Relaxed surfaces of IrNiGe2 (Pmn21)

Miller indices refer to the conventional cell with roughly a = 3.6 Å, b = 5.3 Å, c = 6.1 Å. A slab's termination, or an adsorbate's site, needn't be the most stable one. Unless it was free, the lattice is the bulk crystal's, which may come from another functional.

A (001) slab (8 Ge, 4 Ir and 4 Ni atoms), relaxed in RPBE with the first 11 atoms held:
16
Lattice="3.6556 0 0 0 5.4158 0 0 0 25.6079" pbc="T T F"
Ge 1.828 0.313 6.109
Ir 0 4.136 6.719
Ni 0 1.394 7.219
Ge 1.828 2.9 7.819
Ge 0 5.085 9.003
Ir 1.828 1.335 9.715
Ni 1.828 4.056 10.334
Ge 0 2.422 11.012
Ge 1.828 0.33 12.096
Ir 0 4.081 12.808
Ni 0 1.359 13.427
Ge 1.828 2.936 14.062
Ge 0 5.104 15.228
Ir 1.828 1.331 15.91
Ni 1.828 3.999 16.321
Ge 0 2.47 17.057

A (001) slab (8 Ge, 4 Ir and 4 Ni atoms), relaxed in RPBE with the first 11 atoms held:
16
Lattice="3.6556 0 0 0 5.4158 0 0 0 25.6079" pbc="T T F"
Ge 0 2.5 6.026
Ni 1.828 4.039 6.755
Ir 1.828 1.365 7.18
Ge 0 5.136 7.869
Ge 1.828 2.994 9.003
Ni 0 1.359 9.681
Ir 0 4.081 10.3
Ge 1.828 0.33 11.012
Ge 0 2.422 12.096
Ni 1.828 4.056 12.773
Ir 1.828 1.335 13.393
Ge 0 5.094 14.067
Ge 1.828 2.925 15.273
Ni 0 1.414 15.852
Ir 0 4.161 16.367
Ge 1.828 0.344 16.966

A (001) slab with H added as an adsorbate (16 Ge, 1 H, 8 Ir and 8 Ni atoms), relaxed in RPBE with the first 22 atoms held:
33
Lattice="3.6556 5.4158 0 -3.6556 5.4158 0 0 0 25.6079" pbc="T T F"
Ge -1.828 5.728 6.109
Ge 1.828 5.728 6.109
Ir 0 4.136 6.719
Ir 0 9.551 6.719
Ni 0 1.394 7.219
Ni 0 6.81 7.219
Ge -1.828 2.9 7.819
Ge 1.828 2.9 7.819
Ge 0 5.085 9.003
Ge 0 10.501 9.003
Ir -1.828 6.75 9.715
Ir 1.828 6.75 9.715
Ni -1.828 4.056 10.334
Ni 1.828 4.056 10.334
Ge 0 2.422 11.012
Ge 0 7.837 11.012
Ge -1.828 5.746 12.096
Ge 1.828 5.746 12.096
Ir 0 4.081 12.808
Ir 0 9.497 12.808
Ni 0 1.359 13.427
Ni 0 6.775 13.427
Ge -1.826 2.928 14.089
Ge 1.828 2.958 14.07
Ge -0.018 5.12 15.197
Ge 0.034 10.534 15.194
Ir -1.822 6.805 15.928
Ir 1.839 6.729 16.065
Ni -1.82 4.023 16.338
Ni 1.836 4.075 16.431
Ge 0.033 2.562 17.083
Ge -0.016 7.975 17.075
H 1.845 5.603 17.353

A (001) slab with H added as an adsorbate (16 Ge, 1 H, 8 Ir and 8 Ni atoms), relaxed in RPBE with the first 22 atoms held:
33
Lattice="3.6556 5.4158 0 -3.6556 5.4158 0 0 0 25.6079" pbc="T T F"
Ge 0 2.5 6.026
Ge 0 7.916 6.026
Ni -1.828 4.039 6.755
Ni 1.828 4.039 6.755
Ir -1.828 6.781 7.18
Ir 1.828 6.781 7.18
Ge 0 5.136 7.869
Ge 0 10.551 7.869
Ge -1.828 2.994 9.003
Ge 1.828 2.994 9.003
Ni 0 1.359 9.681
Ni 0 6.775 9.681
Ir 0 4.081 10.3
Ir 0 9.497 10.3
Ge -1.828 5.746 11.012
Ge 1.828 5.746 11.012
Ge 0 2.422 12.096
Ge 0 7.837 12.096
Ni -1.828 4.056 12.773
Ni 1.828 4.056 12.773
Ir -1.828 6.75 13.393
Ir 1.828 6.75 13.393
Ge 0 5.079 14.07
Ge 0 10.537 14.092
Ge -1.853 2.959 15.215
Ge 1.849 2.956 15.206
Ni -0.005 6.766 15.823
Ni 0.007 1.422 15.985
Ir -0.01 9.561 16.378
Ir 0.006 4.073 16.463
Ge -1.793 5.679 17.019
Ge 1.788 5.702 17.008
H 0.01 2.574 17.305

A (001) slab (16 Ge, 8 Ir and 8 Ni atoms), relaxed in RPBE with the first 22 atoms held:
32
Lattice="3.6556 5.4158 0 -3.6556 5.4158 0 0 0 25.6079" pbc="T T F"
Ge -1.828 5.728 6.109
Ge 1.828 5.728 6.109
Ir 0 4.136 6.719
Ir 0 9.551 6.719
Ni 0 1.394 7.219
Ni 0 6.81 7.219
Ge -1.828 2.9 7.819
Ge 1.828 2.9 7.819
Ge 0 5.085 9.003
Ge 0 10.501 9.003
Ir -1.828 6.75 9.715
Ir 1.828 6.75 9.715
Ni -1.828 4.056 10.334
Ni 1.828 4.056 10.334
Ge 0 2.422 11.012
Ge 0 7.837 11.012
Ge -1.828 5.746 12.096
Ge 1.828 5.746 12.096
Ir 0 4.081 12.808
Ir 0 9.497 12.808
Ni 0 1.359 13.427
Ni 0 6.775 13.427
Ge -1.796 2.929 14.075
Ge 1.796 2.929 14.076
Ge -0.001 10.442 15.136
Ge -0.001 5.207 15.317
Ir -2.07 6.753 15.947
Ir 2.068 6.753 15.946
Ni -1.878 4.014 16.321
Ni 1.876 4.015 16.323
Ge 0 7.669 16.859
Ge -0.001 2.734 17.242
